Relaxed crystal structures

MgTi6Al (P-6m2), relaxed in r2SCAN:
{"group": "P-6m2", "cell": {"a": 5.835, "c": 4.708}, "sites": [["Al", "1a", 0, 0, 0], ["Ti", "3j", 0.5007, 0.4993, 0], ["Mg", "1d", "1/3", "2/3", 0.5], ["Ti", "3k", 0.837, 0.163, 0.5]]}

Ti2Al (Cmmm), relaxed in r2SCAN:
{"group": "Cmmm", "cell": {"a": 12.849, "b": 4.015, "c": 3.872}, "sites": [["Al", "4g", 0.3365, 0, 0], ["Ti", "4h", 0.1704, 0, 0.5], ["Ti", "2c", 0.5, 0, 0.5], ["Ti", "2a", 0, 0, 0]]}
